Relaxed structures from a DFT study of interstitial H in amorphous In-Ga-Zn oxide (In:Ga:Zn = 1:3:2)

They can include metastable forms and reference structures, such as a clean host or a free molecule. Learned potentials proposed many of the starting structures, and made any amorphous part.

A periodic cell (Ga36HIn12O96Zn24, charge +1), relaxed in r2SCAN:
169
Lattice="12.8171 0 0 0 12.8171 0 0 0 12.8171" pbc="T T T"
O 12.805 0.443 0.025
Ga 3.266 10.218 0.1
O 2.947 12.03 0.322
O 12.525 10.747 0.397
O 4.913 9.44 0.502
Ga 2.9 5.088 0.733
Ga 0.021 5.159 0.658
O 11.769 6.671 0.68
O 6.355 7.063 0.783
Ga 9.744 0.563 0.946
O 12.574 3.292 0.941
Zn 4.48 7.58 0.896
O 5.971 12.192 0.993
In 0.29 8.83 1.11
Ga 4.348 2.729 1.213
Ga 9.385 9.082 1.204
O 2.343 9.502 1.547
Zn 6.252 10.289 1.556
O 8.298 1.312 1.695
Zn 7.753 3.325 1.667
O 9.039 7.3 1.681
Ga 12.552 12.138 1.669
O 4.319 4.523 1.75
O 1.441 5.443 1.759
Zn 2.755 0.121 1.999
O 11.055 9.143 2.021
O 8.131 10.115 2.045
Ga 6.636 0.676 2.072
O 6.024 2.462 2.299
Ga 7.334 7.012 2.336
O 10.823 12.631 2.264
O 3.413 1.809 2.503
O 0.772 0.673 2.58
Ga 0.089 2.407 2.552
O 3.839 6.999 2.582
In 10.957 6.99 2.634
O 8.841 4.284 2.95
O 11.674 5.08 2.934
O 0.444 7.781 2.917
O 6.543 5.492 3.085
Ga 3.158 10.159 3.147
O 4.993 10.378 3.091
O 0.125 11.053 3.229
O 11.175 2.239 3.27
Ga 4.647 5.5 3.424
Ga 2.232 7.438 3.36
Ga 10.488 3.901 3.614
O 2.757 11.878 3.638
Zn 0.643 5.209 3.669
O 6.064 0.361 3.801
O 7.303 8.159 3.801
O 0.917 3.302 3.891
Ga 8.257 9.74 3.905
Ga 10.851 0.537 4.006
In 11.532 9.741 4.05
Ga 5.711 2.192 4.273
Ga 7.655 4.698 4.344
Ga 1.032 12.365 4.338
In 2.753 2.596 4.368
O 2.28 5.922 4.445
O 10.533 7.851 4.433
O 2.629 8.936 4.372
Ga 5.559 11.491 4.417
O 4.5 3.727 4.493
O 9.724 10.584 4.679
O 7.196 10.858 4.899
O 7.249 2.986 4.971
O 9.399 0.689 5.081
O 4.895 6.309 5.138
O 12.215 0.11 5.162
O 1.94 0.986 5.353
O 10.134 4.109 5.408
Zn 6.484 7.399 5.386
O 7.687 5.825 5.75
O 12.809 5.826 5.753
O 4.778 1.463 5.897
Zn 11.608 7.397 5.908
O 12.456 9.228 5.929
Zn 1.621 9.228 5.954
O 4.705 11.247 6.008
In 8.98 2.42 6.149
O 1.588 11.245 6.077
In 8.577 11.874 6.107
Ga 1.785 6.022 6.216
In 3.331 12.685 6.395
In 4.689 4.861 6.534
Zn 12.67 1.118 6.788
H 0.962 11.525 6.765
O 2.581 4.439 6.854
In 11.656 4.52 6.871
O 2.152 7.64 7.015
O 6.532 8.41 7.025
Zn 8.909 5.604 7.131
O 7.705 1.02 7.211
Zn 5.66 10.108 7.228
Ga 5.955 1.791 7.267
O 11.314 2.452 7.297
O 10.654 6.519 7.45
Zn 11.883 10.299 7.406
O 5.88 3.603 7.599
O 7.381 11.029 7.728
O 10.158 11.181 7.689
O 9.015 3.635 7.873
O 1.341 1.732 7.995
O 4.631 6.33 8.227
O 12.575 12.357 8.226
Ga 1.714 3.522 8.277
Ga 3.338 7.755 8.426
O 3.065 12.315 8.441
O 0.186 4.546 8.469
O 4.045 9.486 8.54
Ga 8.753 10.264 8.629
In 6.5 7.243 8.658
O 12.212 8.99 8.807
O 5.659 1.091 8.923
Ga 10.31 2.699 8.872
O 7.952 5.798 8.876
Ga 10.904 7.73 8.902
Zn 7.144 4.001 8.99
Ga 1.384 0.142 9.085
O 9.187 8.587 9.2
Ga 10.859 12.213 9.202
In 7.715 0.613 9.4
O 9.954 0.987 9.367
O 2.815 3.732 9.747
Zn 4.047 0.735 9.76
O 2.618 6.817 9.834
Ga 3.381 10.753 9.815
Zn 3.986 5.316 9.971
O 8.879 11.546 9.969
Zn 9.45 5.533 10.094
O 7.713 2.611 10.233
O 10.441 3.853 10.328
Zn 12.4 4.761 10.318
O 11.196 6.535 10.258
O 1.565 11.298 10.257
Zn 0.272 9.791 10.375
O 11.595 11.184 10.541
O 2.286 1.061 10.624
O 5.679 4.705 10.716
O 6.354 7.656 10.653
O 4.583 11.92 10.779
O 0.191 2.84 10.977
Zn 8.307 8.423 11.054
Ga 2.046 2.864 11.193
O 3.455 9.494 11.22
O 7.129 0.17 11.431
Ga 1.783 7.032 11.441
Zn 5.447 9.164 11.437
Zn 6.215 2.953 11.498
Zn 9.071 3.001 11.624
O 8.813 6.592 11.606
Ga 8.105 11.474 11.666
O 0.763 5.449 11.754
O 0.726 8.497 11.835
O 7.286 9.892 11.836
Zn 1.503 12.489 11.911
In 6.868 5.886 11.999
Zn 10.681 7.156 12.047
Ga 10.995 10.772 12.183
Ga 5.403 12.801 12.165
O 10.055 9.12 12.261
Ga 12.134 2.086 12.38
O 5.06 1.797 12.512
O 3.263 6.569 12.514
O 10.313 1.873 12.583
O 7.636 3.933 12.666
O 2.847 3.375 12.76
O 9.568 11.812 12.768

A periodic cell (Ga36HIn12O96Zn24, charge +1), relaxed in HSE06:
169
Lattice="12.8171 0 0 0 12.8171 0 0 0 12.8171" pbc="T T T"
O 12.8 0.44 0.027
Ga 3.284 10.221 0.099
O 2.927 12.015 0.311
O 12.506 10.755 0.411
O 4.921 9.43 0.5
Ga 0.022 5.141 0.649
Ga 2.898 5.082 0.739
O 11.725 6.601 0.676
O 6.358 7.045 0.791
Ga 9.73 0.561 0.945
O 12.557 3.283 0.949
Zn 4.484 7.574 0.911
O 5.967 12.205 0.982
In 0.311 8.864 1.117
Ga 4.352 2.728 1.199
Ga 9.395 9.064 1.212
O 2.358 9.506 1.541
Zn 6.249 10.306 1.55
O 8.282 1.304 1.687
Zn 7.752 3.322 1.67
O 9.043 7.296 1.702
Ga 12.531 12.146 1.679
O 4.309 4.51 1.757
O 1.434 5.401 1.757
Zn 2.733 0.104 1.985
O 11.068 9.128 2.016
O 8.134 10.097 2.034
Ga 6.618 0.688 2.067
O 6.019 2.466 2.304
Ga 7.337 7.009 2.341
O 10.81 12.652 2.272
O 3.402 1.795 2.454
O 0.755 0.672 2.582
Ga 0.076 2.405 2.556
O 3.841 6.977 2.593
In 10.977 6.98 2.62
O 0.47 7.765 2.866
O 8.843 4.263 2.963
O 11.672 5.084 2.98
O 6.551 5.485 3.084
Ga 3.162 10.151 3.144
O 4.989 10.388 3.086
O 0.088 11.063 3.243
O 11.175 2.247 3.29
Ga 4.66 5.478 3.421
Ga 2.239 7.431 3.361
Ga 10.486 3.905 3.636
O 2.732 11.86 3.613
Zn 0.656 5.19 3.668
O 6.027 0.37 3.784
O 7.287 8.163 3.797
O 0.932 3.286 3.88
Ga 8.239 9.742 3.891
Ga 10.859 0.551 4.018
In 11.516 9.733 4.048
Ga 5.716 2.186 4.294
In 2.756 2.557 4.304
Ga 7.657 4.687 4.343
Ga 1.031 12.363 4.341
O 10.567 7.839 4.411
O 2.623 8.933 4.363
Ga 5.553 11.499 4.409
O 4.481 3.687 4.496
O 2.261 5.938 4.463
O 9.712 10.548 4.687
O 7.207 10.905 4.85
O 7.254 2.982 4.981
O 9.42 0.683 5.114
O 4.913 6.253 5.138
O 12.231 0.139 5.166
O 1.99 0.968 5.325
O 10.139 4.084 5.429
Zn 6.488 7.374 5.385
O 7.729 5.836 5.718
O 12.806 5.815 5.779
O 4.815 1.433 5.923
Zn 11.613 7.39 5.902
Zn 1.622 9.234 5.949
O 12.454 9.232 5.918
O 4.702 11.237 5.993
O 1.591 11.254 6.082
In 8.591 11.856 6.091
In 8.974 2.416 6.162
Ga 1.773 6.032 6.23
In 3.348 12.683 6.394
In 4.656 4.841 6.545
Zn 12.645 1.123 6.814
H 0.974 11.541 6.768
O 2.575 4.468 6.883
In 11.651 4.523 6.884
O 2.148 7.647 7.024
O 6.487 8.372 7.032
Zn 8.911 5.61 7.126
O 7.717 1.027 7.24
Zn 5.656 10.09 7.215
Ga 5.97 1.79 7.289
O 11.313 2.471 7.324
Zn 11.887 10.289 7.405
O 10.656 6.523 7.453
O 5.877 3.608 7.589
O 7.414 10.977 7.661
O 10.179 11.192 7.693
O 9.013 3.634 7.875
O 1.346 1.741 7.981
O 4.609 6.326 8.232
O 12.582 12.375 8.244
Ga 1.705 3.527 8.278
Ga 3.327 7.76 8.436
O 3.073 12.331 8.433
O 0.176 4.539 8.474
O 4.032 9.491 8.547
Ga 8.772 10.276 8.615
In 6.471 7.221 8.662
O 12.222 8.986 8.803
Ga 10.302 2.707 8.885
O 7.945 5.807 8.861
Ga 10.909 7.737 8.9
O 5.68 1.121 8.954
Zn 7.154 4.003 8.973
Ga 1.396 0.157 9.075
O 9.21 8.609 9.197
Ga 10.868 12.221 9.204
In 7.737 0.654 9.419
O 9.97 0.995 9.385
O 2.802 3.736 9.748
Zn 4.052 0.734 9.752
Ga 3.381 10.761 9.819
O 2.621 6.839 9.856
O 8.855 11.569 9.941
Zn 3.975 5.317 9.974
Zn 9.447 5.551 10.082
O 7.732 2.636 10.239
O 1.569 11.302 10.242
O 10.435 3.867 10.329
Zn 12.396 4.768 10.32
O 11.187 6.547 10.255
Zn 0.272 9.794 10.375
O 11.575 11.171 10.542
O 2.276 1.069 10.612
O 6.356 7.66 10.641
O 5.679 4.731 10.73
O 4.582 11.935 10.783
O 0.188 2.845 10.999
Zn 8.306 8.428 11.034
Ga 2.039 2.867 11.191
O 3.467 9.51 11.221
O 7.144 0.178 11.429
Zn 5.455 9.17 11.431
Zn 6.229 2.983 11.498
Ga 1.778 7.034 11.459
Zn 9.084 3.026 11.642
O 8.8 6.598 11.597
Ga 8.113 11.48 11.646
O 0.759 5.455 11.755
O 7.29 9.906 11.803
O 0.722 8.499 11.855
Zn 1.5 12.494 11.9
In 6.871 5.898 12
Zn 10.67 7.152 12.049
Ga 5.424 0.002 12.152
Ga 10.988 10.768 12.188
O 10.052 9.12 12.271
Ga 12.129 2.078 12.39
O 5.078 1.809 12.504
O 3.246 6.572 12.539
O 10.31 1.87 12.591
O 2.859 3.383 12.743
O 7.643 3.952 12.673
O 9.566 11.817 12.756

A periodic cell (Ga36HIn12O96Zn24, charge -1), relaxed in r2SCAN:
169
Lattice="12.8171 0 0 0 12.8171 0 0 0 12.8171" pbc="T T T"
Ga 3.254 10.217 0.109
O 12.515 10.759 0.411
O 2.888 12.007 0.355
O 4.903 9.435 0.512
Ga 0.009 5.165 0.596
Ga 2.892 5.082 0.742
O 11.716 6.637 0.662
O 6.346 7.052 0.788
Ga 9.737 0.596 0.926
O 12.528 3.316 0.872
Zn 4.472 7.566 0.887
O 5.969 12.215 1.018
In 0.281 8.848 1.134
Ga 9.377 9.055 1.205
Ga 4.336 2.698 1.256
Zn 6.251 10.302 1.545
O 2.352 9.47 1.558
O 8.299 1.335 1.699
Zn 7.74 3.346 1.667
O 1.415 5.564 1.683
O 9.017 7.277 1.68
Ga 12.534 12.137 1.69
O 4.274 4.488 1.789
O 11.045 9.114 2.018
O 8.121 10.092 2.04
Zn 2.691 0.064 2.057
Ga 6.645 0.695 2.1
O 10.808 12.659 2.249
O 6.04 2.48 2.324
Ga 7.316 6.984 2.344
Ga 0.124 2.383 2.445
O 0.773 0.654 2.501
O 3.533 1.675 2.549
O 3.845 6.975 2.578
In 10.948 6.952 2.626
O 0.431 7.785 2.925
O 8.849 4.271 2.963
O 11.695 5.057 2.956
O 6.535 5.458 3.098
O 4.997 10.406 3.09
Ga 3.175 10.127 3.164
O 0.081 11.012 3.228
O 11.265 2.246 3.3
Ga 2.225 7.426 3.342
O 1.194 3.347 3.504
Ga 4.621 5.465 3.455
Ga 10.496 3.879 3.615
Zn 0.684 5.193 3.626
O 2.707 11.815 3.688
O 6.097 0.363 3.827
O 7.274 8.139 3.799
Ga 8.233 9.718 3.899
Ga 10.863 0.539 4
In 11.514 9.671 4.075
Ga 5.706 2.178 4.314
In 2.769 2.454 4.384
Ga 7.656 4.668 4.366
O 2.298 5.914 4.438
O 10.5 7.79 4.417
O 2.65 8.895 4.374
Ga 5.56 11.506 4.436
O 4.471 3.687 4.526
Ga 0.981 12.13 4.517
O 9.71 10.546 4.652
O 7.197 10.859 4.887
O 9.355 0.684 5.004
O 7.253 2.967 5.003
O 12.161 0.039 5.177
O 4.922 6.267 5.156
O 1.882 0.904 5.372
O 10.167 4.067 5.419
Zn 6.524 7.342 5.399
O 12.809 5.857 5.748
H 0.348 2.911 5.818
O 7.751 5.798 5.763
O 4.737 1.392 5.903
Zn 11.574 7.377 5.94
O 12.43 9.198 5.919
Zn 1.615 9.265 5.949
O 4.708 11.22 6.02
In 8.64 11.848 6.084
In 9.018 2.371 6.187
Ga 1.771 6.059 6.206
O 1.441 11.197 6.18
In 3.189 12.504 6.428
In 12.002 4.077 6.542
In 4.667 4.842 6.568
Zn 12.788 1.184 6.706
O 2.583 4.512 6.919
O 2.184 7.666 6.997
O 6.511 8.382 7.007
Zn 9.075 5.593 7.091
O 7.697 1.011 7.236
Zn 5.705 10.101 7.219
Ga 5.916 1.73 7.272
O 11.121 2.221 7.309
Zn 12.325 10.612 7.311
O 10.59 6.728 7.47
O 5.827 3.551 7.623
O 7.44 10.977 7.661
O 10.226 11.268 7.677
O 8.978 3.638 7.876
O 1.445 1.722 8.024
Ga 1.726 3.527 8.296
O 4.636 6.339 8.253
O 12.576 12.465 8.303
O 0.112 4.424 8.418
Ga 3.35 7.774 8.417
O 3.094 12.285 8.51
O 4.078 9.493 8.569
Ga 8.845 10.329 8.6
In 6.516 7.242 8.652
O 12.297 9.149 8.744
O 7.96 5.809 8.841
Ga 10.976 7.896 8.848
O 5.663 1.057 8.95
Ga 10.295 2.732 8.885
Zn 7.208 3.995 8.886
Ga 1.399 0.153 9.108
Ga 10.879 12.294 9.191
O 9.244 8.685 9.254
In 7.734 0.669 9.435
O 9.948 1.045 9.537
Zn 4.055 0.732 9.801
O 2.798 3.775 9.787
O 2.595 6.858 9.826
Ga 3.38 10.761 9.834
Zn 3.964 5.364 10.011
Zn 9.507 5.658 9.995
O 8.809 11.592 9.958
O 7.671 2.671 10.243
Zn 12.379 4.813 10.236
O 11.248 6.651 10.204
O 10.425 3.93 10.315
O 1.565 11.315 10.304
Zn 0.258 9.832 10.374
O 11.552 11.212 10.544
O 6.38 7.707 10.642
O 2.303 1.073 10.665
O 5.626 4.77 10.794
O 4.59 11.915 10.844
O 0.178 2.85 10.934
Zn 8.328 8.486 11.039
Ga 2.024 2.875 11.208
O 3.45 9.491 11.23
Ga 1.771 7.051 11.441
Zn 5.451 9.191 11.44
O 7.142 0.222 11.475
Zn 6.186 3.024 11.504
Zn 9.059 3.08 11.602
O 8.841 6.639 11.566
O 0.739 5.468 11.695
Ga 8.093 11.502 11.665
O 0.714 8.513 11.858
O 7.28 9.921 11.887
Zn 1.468 12.509 11.94
In 6.908 5.932 11.976
Zn 10.722 7.209 11.992
Ga 5.423 0.023 12.19
Ga 10.986 10.808 12.191
Ga 12.088 2.101 12.314
O 10.056 9.147 12.271
O 5.057 1.833 12.526
O 3.268 6.546 12.488
O 10.272 1.929 12.578
O 7.638 3.98 12.678
O 12.72 0.45 12.789
O 2.793 3.354 12.806
O 9.553 11.837 12.77

A periodic cell (Ga36HIn12O96Zn24, charge -1), relaxed in HSE06:
169
Lattice="12.8171 0 0 0 12.8171 0 0 0 12.8171" pbc="T T T"
Ga 3.278 10.228 0.109
O 2.878 12.003 0.345
O 12.497 10.77 0.419
O 4.914 9.428 0.511
Ga 0.009 5.138 0.576
Ga 2.895 5.077 0.741
O 11.654 6.537 0.654
O 6.351 7.041 0.803
Ga 9.726 0.594 0.924
O 12.52 3.298 0.881
Zn 4.477 7.563 0.91
O 5.971 12.228 1.005
In 0.316 8.898 1.148
Ga 4.344 2.699 1.241
Ga 9.395 9.038 1.219
Zn 6.254 10.319 1.538
O 2.376 9.487 1.557
O 8.288 1.326 1.694
Zn 7.743 3.34 1.664
O 1.407 5.506 1.673
O 9.028 7.274 1.706
Ga 12.517 12.144 1.695
O 4.276 4.48 1.785
Zn 2.673 0.059 2.042
O 11.07 9.095 2.011
O 8.129 10.072 2.032
Ga 6.631 0.705 2.094
O 6.037 2.483 2.327
O 10.796 12.669 2.252
Ga 7.327 6.982 2.353
O 0.76 0.652 2.496
O 3.52 1.673 2.506
Ga 0.115 2.378 2.452
O 3.843 6.946 2.593
In 10.981 6.942 2.611
O 0.468 7.768 2.871
O 8.854 4.25 2.968
O 11.7 5.058 3.007
O 6.551 5.452 3.099
O 5.002 10.419 3.088
Ga 3.186 10.129 3.165
O 0.062 11.014 3.233
O 11.259 2.244 3.302
Ga 4.647 5.441 3.446
Ga 2.239 7.424 3.36
O 1.185 3.319 3.526
Ga 10.498 3.875 3.622
Zn 0.708 5.172 3.601
O 2.693 11.807 3.664
O 6.072 0.372 3.811
O 7.266 8.141 3.801
Ga 8.219 9.716 3.888
Ga 10.869 0.546 4.005
In 11.508 9.666 4.072
Ga 5.717 2.174 4.333
In 2.777 2.421 4.337
Ga 7.668 4.654 4.364
O 10.544 7.784 4.391
O 2.653 8.901 4.37
Ga 5.564 11.517 4.432
O 4.459 3.657 4.522
O 2.261 5.934 4.467
Ga 0.989 12.126 4.518
O 9.704 10.512 4.654
O 7.211 10.894 4.848
O 9.375 0.669 5.034
O 7.265 2.96 5.009
O 12.178 0.052 5.167
O 4.936 6.218 5.152
O 1.923 0.893 5.356
O 10.177 4.032 5.424
Zn 6.53 7.319 5.403
O 7.788 5.804 5.732
H 0.371 2.903 5.821
O 12.785 5.853 5.812
O 4.77 1.375 5.917
Zn 11.567 7.383 5.947
O 12.432 9.212 5.91
Zn 1.617 9.271 5.949
O 4.712 11.218 6.009
In 8.662 11.823 6.067
In 9.025 2.362 6.2
Ga 1.741 6.066 6.231
O 1.458 11.204 6.173
In 3.2 12.497 6.427
In 12.011 4.046 6.527
In 4.63 4.832 6.574
Zn 12.77 1.164 6.726
O 2.568 4.532 6.942
O 2.178 7.671 7.01
O 6.47 8.348 7.019
Zn 9.076 5.611 7.09
Zn 5.706 10.086 7.205
O 7.705 1.033 7.266
Ga 5.926 1.739 7.285
O 11.115 2.214 7.314
Zn 12.307 10.6 7.321
O 10.552 6.789 7.473
O 5.826 3.565 7.604
O 7.469 10.939 7.604
O 10.237 11.277 7.683
O 8.998 3.649 7.869
O 1.442 1.716 8.016
Ga 1.708 3.517 8.293
O 4.614 6.335 8.258
O 12.577 12.463 8.317
O 0.086 4.387 8.419
Ga 3.338 7.779 8.429
O 3.099 12.29 8.502
O 4.066 9.496 8.577
Ga 8.852 10.347 8.596
In 6.486 7.221 8.662
Zn 7.231 3.99 8.85
O 7.948 5.816 8.83
O 12.299 9.149 8.753
Ga 10.303 2.742 8.888
Ga 10.965 7.917 8.86
O 5.674 1.094 8.97
Ga 1.406 0.153 9.101
Ga 10.881 12.305 9.197
O 9.253 8.722 9.273
In 7.745 0.71 9.446
O 9.963 1.058 9.543
Zn 4.054 0.732 9.789
O 2.779 3.774 9.779
O 2.596 6.88 9.85
Ga 3.382 10.77 9.836
O 8.784 11.624 9.931
Zn 3.946 5.361 10.011
Zn 9.496 5.672 9.99
O 7.683 2.699 10.24
Zn 12.37 4.822 10.23
O 11.232 6.663 10.203
O 10.419 3.942 10.31
O 1.569 11.318 10.292
Zn 0.256 9.839 10.382
O 11.529 11.206 10.549
O 6.378 7.711 10.635
O 2.291 1.079 10.652
O 5.603 4.799 10.832
O 4.59 11.934 10.844
O 0.173 2.855 10.958
Zn 8.319 8.492 11.035
Ga 2.016 2.877 11.202
O 3.462 9.513 11.234
Zn 5.456 9.2 11.434
O 7.153 0.237 11.47
Zn 6.195 3.053 11.499
Ga 1.764 7.056 11.46
Zn 9.07 3.1 11.609
O 8.819 6.643 11.561
Ga 8.097 11.516 11.646
O 0.734 5.476 11.687
O 0.709 8.516 11.884
O 7.278 9.944 11.855
Zn 1.47 12.516 11.931
In 6.903 5.941 11.986
Zn 10.705 7.197 12
Ga 5.439 0.041 12.177
Ga 10.975 10.802 12.196
Ga 12.083 2.09 12.323
O 10.052 9.144 12.285
O 5.073 1.845 12.518
O 3.248 6.56 12.518
O 10.269 1.924 12.582
O 7.646 3.995 12.679
O 12.719 0.444 12.788
O 2.806 3.362 12.785
O 9.549 11.842 12.759

A periodic cell (Ga36HIn12O96Zn24, charge +1), relaxed in r2SCAN:
169
Lattice="12.8171 0 0 0 12.8171 0 0 0 12.8171" pbc="T T T"
Ga 3.226 10.211 0.056
O 12.511 10.744 0.438
O 2.854 11.993 0.353
O 4.869 9.439 0.48
Ga 12.747 5.168 0.678
O 11.718 6.715 0.669
Ga 2.834 5.075 0.754
O 6.285 7.054 0.768
O 12.538 3.294 0.912
Zn 4.413 7.581 0.898
Ga 9.729 0.587 0.952
O 5.921 12.22 1.007
In 0.251 8.814 1.133
Ga 4.323 2.727 1.236
Ga 9.293 9.107 1.171
O 2.318 9.464 1.527
Zn 6.192 10.318 1.519
O 8.273 1.321 1.707
Zn 7.735 3.322 1.653
O 1.371 5.47 1.743
O 8.931 7.331 1.672
Ga 12.526 12.143 1.701
O 4.203 4.51 1.84
Zn 2.655 0.097 2.029
O 10.972 9.139 1.995
Ga 6.603 0.702 2.071
O 8.055 10.143 2.056
O 6.001 2.484 2.316
Ga 7.231 7.022 2.336
O 10.791 12.635 2.283
O 0.738 0.679 2.532
O 3.414 1.756 2.51
Ga 0.068 2.398 2.512
In 10.841 6.99 2.597
O 3.827 7.07 2.63
O 8.803 4.298 2.949
O 11.625 5.1 2.879
O 0.422 7.789 2.95
O 6.457 5.507 3.113
Ga 3.101 10.134 3.123
O 4.938 10.376 3.067
O 11.159 2.258 3.252
O 0.063 11.026 3.266
Ga 2.208 7.484 3.421
Ga 4.536 5.507 3.471
Ga 10.461 3.913 3.597
Zn 0.614 5.22 3.626
O 2.706 11.844 3.668
O 6.005 0.359 3.796
O 0.891 3.308 3.847
O 7.182 8.177 3.802
Ga 8.082 9.777 3.91
Ga 10.875 0.571 4.011
In 11.366 9.773 3.986
Ga 5.665 2.171 4.313
In 2.686 2.526 4.343
Ga 7.594 4.683 4.325
O 2.307 5.881 4.381
O 10.464 7.847 4.412
O 2.568 8.995 4.45
Ga 5.406 11.529 4.386
Ga 1.007 12.134 4.543
O 4.439 3.643 4.566
O 9.578 10.579 4.652
O 9.388 0.734 5.048
O 7.215 2.976 4.977
O 7.04 10.876 5.002
O 12.174 0.058 5.199
O 4.841 6.25 5.196
O 1.869 0.943 5.377
O 10.149 4.114 5.397
Zn 6.442 7.319 5.372
H 0.539 9.144 5.456
O 0.01 5.8 5.681
O 7.693 5.808 5.731
Zn 11.612 7.348 5.806
O 12.444 9.217 5.791
O 4.793 1.318 5.965
O 4.5 11.06 5.966
In 8.963 2.449 6.147
Ga 1.809 6.02 6.15
In 8.681 11.912 6.113
O 1.514 11.169 6.229
Zn 2.791 9.583 6.326
In 3.226 12.662 6.48
In 4.653 4.798 6.591
Zn 12.759 1.116 6.775
In 11.685 4.515 6.846
Zn 6.037 10.184 6.813
O 2.557 4.441 6.855
O 2.195 7.615 6.922
O 6.458 8.36 6.99
Zn 8.958 5.678 7.087
O 7.736 1.042 7.245
Ga 5.956 1.735 7.32
O 11.379 2.454 7.295
Zn 12.658 10.598 7.327
O 10.71 6.564 7.406
O 5.889 3.56 7.622
O 10.281 11.256 7.645
O 7.532 11.016 7.672
O 9.075 3.667 7.864
O 1.438 1.755 7.998
Ga 1.721 3.55 8.299
O 4.573 6.307 8.285
O 3.529 9.484 8.349
O 12.626 12.47 8.303
O 0.186 4.566 8.465
Ga 3.177 7.655 8.464
O 3.104 12.334 8.523
In 6.436 7.225 8.645
Ga 8.94 10.318 8.59
O 12.374 9.106 8.655
O 7.961 5.841 8.818
Ga 11.046 7.854 8.801
Ga 10.375 2.717 8.866
Zn 7.237 4.007 8.926
O 5.704 1.057 8.989
Ga 1.419 0.207 9.138
O 9.319 8.642 9.176
Ga 10.924 12.237 9.163
In 7.784 0.657 9.443
O 10.011 1.019 9.408
Zn 4.089 0.717 9.835
O 2.81 3.738 9.781
Ga 3.298 10.743 9.784
O 2.513 6.726 9.871
Zn 3.97 5.311 10.049
Zn 9.508 5.64 10.007
O 8.86 11.575 9.959
O 7.727 2.663 10.238
O 11.256 6.645 10.178
O 10.456 3.922 10.302
Zn 12.393 4.782 10.304
O 1.534 11.324 10.293
Zn 0.262 9.797 10.352
O 11.56 11.144 10.523
O 6.394 7.732 10.617
O 2.309 1.066 10.677
O 5.681 4.765 10.756
O 4.574 11.876 10.84
O 0.18 2.823 10.95
Zn 8.349 8.477 10.982
Ga 2.028 2.862 11.212
O 3.464 9.472 11.163
Zn 5.475 9.213 11.443
O 7.16 0.196 11.467
Zn 6.221 3.01 11.499
Ga 1.709 7.012 11.478
Zn 9.087 3.085 11.614
O 8.851 6.638 11.552
Ga 8.12 11.483 11.663
O 0.688 5.44 11.78
O 0.685 8.505 11.84
O 7.319 9.897 11.898
Zn 1.441 12.488 11.941
In 6.918 5.941 11.984
Zn 10.738 7.249 11.964
Ga 5.427 0.014 12.16
Ga 11.004 10.805 12.193
O 10.039 9.157 12.255
Ga 12.095 2.087 12.35
O 5.075 1.833 12.516
O 3.205 6.553 12.531
O 10.273 1.915 12.591
O 7.651 3.982 12.672
O 12.7 0.421 12.802
O 2.825 3.368 12.784
O 9.571 11.831 12.78
